Relaxed surfaces of NiPt (P4/mmm)

Miller indices refer to the conventional cell with roughly a = 2.7 Å, c = 3.6 Å. A slab's termination, or an adsorbate's site, needn't be the most stable one. Unless it was free, the lattice is the bulk crystal's, which may come from another functional.

A (201) slab (18 Ni and 18 Pt atoms, net moment 24.5 μB), relaxed in r2SCAN:
36
Lattice="2.7099 0 0 0 15.2825 0 0 0 25.6221" pbc="T T F"
Ni 0 15.164 7.334
Pt 1.355 5.499 7.831
Pt 1.355 13.056 7.754
Ni 0 3.383 8.398
Ni 0 10.93 8.427
Pt 1.355 1.304 8.947
Pt 1.355 8.854 9.015
Ni 0 6.699 9.642
Ni 0 14.313 9.586
Pt 1.355 4.542 10.339
Pt 1.355 12.147 10.31
Ni 0 2.362 10.907
Ni 0 9.973 10.904
Pt 1.355 0.182 11.487
Pt 1.355 7.803 11.564
Ni 0 5.716 12.237
Ni 0 13.358 12.172
Pt 1.355 3.569 12.811
Pt 1.355 11.21 12.811
Ni 0 1.421 13.385
Ni 0 9.062 13.45
Pt 1.355 6.955 14.135
Pt 1.355 14.616 14.058
Ni 0 4.775 14.715
Ni 0 12.446 14.718
Pt 1.355 2.595 15.283
Pt 1.355 10.273 15.312
Ni 0 0.438 15.98
Ni 0 8.106 16.036
Pt 1.355 13.565 16.607
Pt 1.355 5.833 16.676
Ni 0 3.754 17.224
Ni 0 11.49 17.195
Pt 1.355 1.638 17.791
Pt 1.355 9.363 17.868
Ni 0 7.256 18.288
